Relaxed structures from a DFT study of HF adsorbed on α-cristobalite SiO2(101) with 4.9 Cl per nm²

They can include metastable forms and reference structures, such as a clean host or a free molecule. Learned potentials proposed many of the starting structures, and made any amorphous part.

A slab (Cl8FH9O56Si32), relaxed in r2SCAN+rVV10 with the first 40 atoms held:
106
Lattice="12.8567 0 0 -2.0524 12.6918 0 0 0 26" pbc="T T F"
H 7.08 2.814 5
H 3.353 5.987 5
H -0.375 9.16 5
H 8.755 12.333 5
H 1.73 0.184 5.474
H 10.859 3.357 5.474
H 7.132 6.53 5.474
H 3.405 9.703 5.474
O 5.86 1.102 6.332
O 2.133 4.275 6.332
O 11.262 7.448 6.332
O 7.535 10.621 6.332
Si 6.589 2.542 6.355
Si 2.862 5.715 6.355
Si -0.866 8.888 6.355
Si 8.264 12.061 6.355
Si 2.254 0.294 6.843
O 9.267 0.518 6.773
Si 11.383 3.467 6.843
O 5.539 3.691 6.773
Si 7.656 6.64 6.843
O 1.812 6.864 6.773
Si 3.929 9.813 6.843
O 10.941 10.037 6.773
O 0 2.816 6.898
O 9.129 5.989 6.898
O 5.402 9.162 6.898
O 1.675 12.335 6.898
Si 5.232 0.017 7.345
O 2.383 1.84 7.29
Si 1.505 3.19 7.345
O 11.512 5.013 7.29
Si 10.634 6.363 7.345
O 7.785 8.186 7.29
Si 6.907 9.536 7.345
O 4.058 11.358 7.29
O 7.806 2.577 7.414
O 4.078 5.75 7.414
O 0.351 8.923 7.414
O 9.48 12.096 7.414
Si 9.104 1.718 7.842
Si 5.376 4.892 7.842
Si 1.649 8.064 7.845
Si 10.778 11.237 7.842
O 10.407 2.674 7.866
O 6.681 5.846 7.865
O 2.952 9.021 7.864
O -0.775 12.194 7.865
O 5.261 0.65 8.835
O 1.533 3.822 8.833
O 10.67 6.99 8.835
O 6.94 10.164 8.836
O 8.905 1.109 9.321
O 5.178 4.29 9.324
O 1.459 7.459 9.326
O 10.581 10.629 9.321
Si 4.778 0.362 10.347
Si 1.044 3.553 10.345
Si 6.452 9.883 10.349
O 0.318 2.112 10.381
O 9.465 5.281 10.388
Si 10.185 6.724 10.351
O 5.737 8.437 10.371
O 2.005 11.612 10.365
O 11.051 0.602 10.784
Si 9.575 1.259 10.783
O 3.718 1.489 10.813
O 7.334 3.785 10.77
Si 5.856 4.436 10.783
O 0.006 4.699 10.798
O 3.601 6.955 10.796
Si 2.125 7.608 10.794
O 9.137 7.87 10.789
O -0.131 10.124 10.786
Si -1.606 10.783 10.784
O 5.403 11.025 10.798
O 9.724 2.813 11.196
O 5.989 5.982 11.219
O 2.269 9.163 11.205
O -1.456 12.339 11.189
Si 12.534 0.963 11.309
O 2.31 3.607 11.346
Si 8.814 4.135 11.312
Si 5.084 7.311 11.326
Si 1.355 10.481 11.309
O 6.031 0.431 11.361
O 11.435 6.792 11.368
O 7.705 9.956 11.365
O 8.631 0.487 11.833
Si 3.586 2.748 11.812
O 4.927 3.628 11.823
Si -0.145 5.927 11.842
O 1.17 6.851 11.841
Si 8.985 9.094 11.835
O 10.304 10.019 11.837
Si 5.257 12.258 11.835
Cl 12.464 1.574 13.236
Cl 8.727 4.74 13.239
Cl 5.038 7.98 13.229
Cl 1.282 11.126 13.225
Cl 3.29 2.123 13.727
Cl -0.435 5.249 13.718
Cl 8.718 8.42 13.714
Cl 4.979 11.606 13.721
F 3.157 5.327 13.789
H 3.083 4.483 14.167
